Relaxed structures: R-3m AgScO2(0001) on Cmc21 BaMgF4(010)

8 cells of AgScO2(0001) on 3 of BaMgF4(010), with [1-100] along [001]; the film is strained by +4.0% and −3.7% in the plane and +0.1% along its normal. The learned potential PET-MAD placed the film on the substrate, for up to three pairs of terminations. DFT then relaxed up to 6 Å on each side of the interface, with the rest of the substrate held and the rest of the film rigid, and the same atoms of each slab alone.

The interface (24 Ag, 18 Ba, 72 F, 18 Mg, 48 O and 24 Sc atoms), relaxed in r2SCAN+rVV10:
204
Lattice="0 5.7646 0 -12.3255 0 0 0 0 53.76" pbc="T T F"
F -10.271 4.315 7.413
F -6.163 4.315 7.413
F -2.054 4.315 7.413
F -10.271 1.431 7.789
F -6.163 1.431 7.789
F -2.054 1.431 7.789
Ba -8.22 2.891 8.277
Ba -4.111 2.891 8.277
Ba -0.003 2.891 8.277
Mg -10.271 5.606 8.854
Mg -6.162 5.606 8.854
Mg -2.054 5.606 8.854
F -8.217 5.572 9.025
F -4.109 5.572 9.025
F 0 5.572 9.025
F -10.272 3.886 9.935
F -6.163 3.886 9.935
F -2.055 3.886 9.935
F -10.271 0.961 10.486
F -6.163 0.961 10.486
F -2.054 0.961 10.486
F -8.216 2.664 11.315
F -4.108 2.664 11.315
F 0.001 2.664 11.315
Mg -10.27 2.69 11.458
Mg -6.161 2.69 11.458
Mg -2.053 2.69 11.458
Ba -8.217 5.752 12.286
Ba -4.109 5.752 12.286
Ba 0 5.752 12.286
F -10.271 4.199 12.644
F -6.163 4.199 12.644
F -2.054 4.199 12.644
F -10.271 1.515 13.012
F -6.163 1.515 13.012
F -2.054 1.515 13.012
F -8.217 4.397 14.534
F -4.109 4.397 14.534
F 0 4.397 14.534
F -8.217 1.317 14.903
F -4.109 1.317 14.903
F 0 1.317 14.903
Ba -10.271 2.869 15.261
Ba -6.163 2.869 15.261
Ba -2.054 2.869 15.261
Mg -8.217 5.569 16.087
Mg -4.109 5.569 16.087
Mg 0 5.569 16.087
F -10.271 5.54 16.212
F -6.163 5.54 16.212
F -2.054 5.54 16.212
F -8.217 3.819 17.017
F -4.109 3.819 17.017
F 0 3.819 17.017
F -8.217 0.937 17.652
F -4.109 0.937 17.652
F 0 0.937 17.652
F -10.271 2.657 18.458
F -6.163 2.657 18.458
F -2.054 2.657 18.458
Mg -8.217 2.687 18.582
Mg -4.109 2.687 18.582
Mg 0 2.687 18.582
Ba -10.271 5.752 19.408
Ba -6.163 5.752 19.408
Ba -2.054 5.752 19.408
F -8.217 4.199 19.767
F -4.109 4.199 19.767
F 0 4.199 19.767
F -8.217 1.515 20.135
F -4.109 1.515 20.135
F 0 1.515 20.135
F -10.271 4.397 21.657
F -6.163 4.397 21.657
F -2.054 4.397 21.657
F -10.271 1.317 22.025
F -6.163 1.317 22.025
F -2.054 1.317 22.025
Ba -12.319 2.843 22.439
Ba -8.24 2.858 22.393
Ba -4.094 2.861 22.383
F -12.314 5.537 23.215
Mg -10.307 5.58 23.231
Mg -6.194 5.573 23.186
Mg -1.975 5.587 23.204
F -8.208 5.516 23.332
F -4.138 5.559 23.311
F -6.151 3.872 24.236
F -10.192 3.883 24.252
F -2.183 3.955 24.304
F -2.159 1.115 24.633
F -6.205 1 24.729
F -10.113 1.085 24.682
F -0.034 2.655 25.547
F -4.139 2.685 25.738
Mg -10.431 2.673 25.804
F -8.208 2.721 25.843
Mg -6.169 2.675 25.798
Mg -1.956 2.657 25.831
Ba -3.973 5.595 26.037
Ba -8.359 5.68 26.351
F -6.129 4.271 26.932
F -10.385 4.198 27.04
F -2.081 4.147 27.095
F -6.157 1.331 27.243
F -10.349 1.395 27.304
F -2.183 1.367 27.302
Ba -0.098 5.589 28.309
Ag -3.417 3.063 28.871
Ag -5.005 0.288 29.025
Ag -9.512 2.994 28.959
Ag -6.601 3.067 28.972
O -4.978 4.104 30.45
O -11.203 4.15 30.432
O -9.614 1.222 30.498
O -3.478 1.225 30.473
O -0.363 1.156 30.485
O -8.063 4.081 30.474
O -1.881 4.123 30.467
O -6.529 1.226 30.551
Sc -1.876 2.175 31.441
Sc -9.646 5.086 31.439
Sc -11.171 2.169 31.481
Sc -3.403 5.046 31.521
Sc -8.107 2.145 31.594
Sc -4.985 2.148 31.649
Sc -0.368 5.032 31.643
Sc -6.559 5.065 31.557
O -9.642 3.184 32.542
O -3.425 3.17 32.546
O -11.135 0.287 32.563
O -8.088 0.257 32.56
O -4.983 0.255 32.56
O -1.931 0.301 32.56
O -0.379 3.129 32.557
O -6.531 3.183 32.565
Ag -11.159 0.261 34.625
Ag -8.077 0.261 34.625
Ag -4.996 0.261 34.625
Ag -1.914 0.261 34.625
Ag -9.618 3.143 34.625
Ag -6.537 3.143 34.625
Ag -3.455 3.143 34.625
Ag -0.374 3.143 34.625
O -11.158 0.242 36.693
O -8.077 0.242 36.693
O -4.996 0.242 36.693
O -1.914 0.242 36.693
O -9.618 3.125 36.693
O -6.536 3.125 36.693
O -3.455 3.125 36.693
O -0.373 3.125 36.693
Sc -9.618 1.222 37.724
Sc -6.536 1.222 37.724
Sc -3.455 1.222 37.724
Sc -0.373 1.222 37.724
Sc -11.158 4.104 37.724
Sc -8.077 4.104 37.724
Sc -4.995 4.104 37.724
Sc -1.914 4.104 37.724
O -11.159 2.201 38.754
O -8.077 2.201 38.754
O -4.996 2.201 38.754
O -1.914 2.201 38.754
O -9.618 5.083 38.754
O -6.536 5.083 38.754
O -3.455 5.083 38.754
O -0.374 5.083 38.754
Ag -11.159 2.182 40.822
Ag -8.077 2.182 40.822
Ag -4.996 2.182 40.822
Ag -1.914 2.182 40.822
Ag -9.618 5.065 40.822
Ag -6.537 5.065 40.822
Ag -3.455 5.065 40.822
Ag -0.374 5.065 40.822
O -11.159 2.189 42.885
O -8.077 2.189 42.885
O -4.996 2.189 42.885
O -1.914 2.189 42.885
O -9.618 5.007 42.875
O -6.537 5.007 42.875
O -3.455 5.007 42.875
O -0.374 5.007 42.875
Sc -11.159 0.287 43.822
Sc -8.078 0.287 43.822
Sc -4.997 0.287 43.822
Sc -1.915 0.287 43.822
Sc -9.62 3.113 43.979
Sc -6.539 3.113 43.979
Sc -3.457 3.113 43.979
Sc -0.376 3.113 43.979
O -9.618 1.209 44.891
O -6.536 1.209 44.891
O -3.455 1.209 44.891
O -0.374 1.209 44.891
O -11.16 4.131 44.978
O -8.079 4.131 44.978
O -4.997 4.131 44.978
O -1.916 4.131 44.978
Ag -9.612 5.241 46.357
Ag -6.531 5.241 46.357
Ag -3.449 5.241 46.357
Ag -0.368 5.241 46.357

The strained slab of R-3m AgScO2(0001) alone (24 Ag, 48 O and 24 Sc atoms), relaxed in r2SCAN+rVV10:
96
Lattice="0 5.7646 0 -12.3255 0 0 0 0 30.72" pbc="T T F"
Ag -9.629 2.93 6.693
Ag -6.545 2.93 6.693
Ag -3.466 2.93 6.694
Ag -0.383 2.93 6.693
O -11.169 4.055 8.078
O -8.088 4.055 8.078
O -5.006 4.055 8.078
O -1.925 4.055 8.078
O -9.629 1.226 8.182
O -6.547 1.226 8.182
O -3.466 1.226 8.182
O -0.384 1.226 8.182
Sc -9.628 5.072 9.084
Sc -6.547 5.072 9.084
Sc -3.466 5.072 9.083
Sc -0.384 5.072 9.083
Sc -11.169 2.128 9.278
Sc -8.088 2.129 9.277
Sc -5.006 2.128 9.278
Sc -1.925 2.128 9.277
O -11.169 0.225 10.188
O -8.088 0.225 10.188
O -5.006 0.225 10.188
O -1.925 0.225 10.188
O -9.628 3.19 10.203
O -6.547 3.19 10.203
O -3.466 3.19 10.203
O -0.384 3.19 10.203
Ag -11.17 0.244 12.263
Ag -8.089 0.244 12.263
Ag -5.008 0.244 12.263
Ag -1.926 0.244 12.263
Ag -9.63 3.127 12.263
Ag -6.548 3.127 12.263
Ag -3.467 3.127 12.263
Ag -0.386 3.127 12.263
O -11.17 0.226 14.332
O -8.089 0.226 14.332
O -5.008 0.226 14.332
O -1.926 0.226 14.332
O -9.63 3.108 14.332
O -6.548 3.108 14.332
O -3.467 3.108 14.332
O -0.385 3.108 14.332
Sc -9.63 1.205 15.362
Sc -6.548 1.205 15.362
Sc -3.467 1.205 15.362
Sc -0.385 1.205 15.362
Sc -11.17 4.088 15.362
Sc -8.089 4.088 15.362
Sc -5.007 4.088 15.362
Sc -1.926 4.088 15.362
O -11.17 2.185 16.393
O -8.089 2.185 16.393
O -5.008 2.185 16.393
O -1.926 2.185 16.393
O -9.63 5.067 16.393
O -6.548 5.067 16.393
O -3.467 5.067 16.393
O -0.386 5.067 16.393
Ag -11.17 2.166 18.461
Ag -8.089 2.166 18.461
Ag -5.008 2.166 18.461
Ag -1.926 2.166 18.461
Ag -9.63 5.048 18.461
Ag -6.548 5.048 18.461
Ag -3.467 5.048 18.461
Ag -0.386 5.048 18.461
O -11.17 2.173 20.523
O -8.089 2.173 20.523
O -5.008 2.173 20.523
O -1.926 2.173 20.523
O -9.63 4.991 20.514
O -6.549 4.991 20.514
O -3.467 4.991 20.514
O -0.386 4.991 20.514
Sc -11.171 0.271 21.46
Sc -8.09 0.271 21.46
Sc -5.009 0.271 21.46
Sc -1.927 0.271 21.46
Sc -9.632 3.097 21.618
Sc -6.55 3.097 21.618
Sc -3.469 3.097 21.618
Sc -0.388 3.097 21.618
O -9.63 1.193 22.529
O -6.548 1.193 22.529
O -3.467 1.193 22.529
O -0.386 1.193 22.529
O -11.172 4.114 22.617
O -8.091 4.114 22.617
O -5.009 4.114 22.617
O -1.928 4.114 22.617
Ag -9.624 5.224 23.995
Ag -6.543 5.224 23.995
Ag -3.461 5.224 23.995
Ag -0.38 5.224 23.995
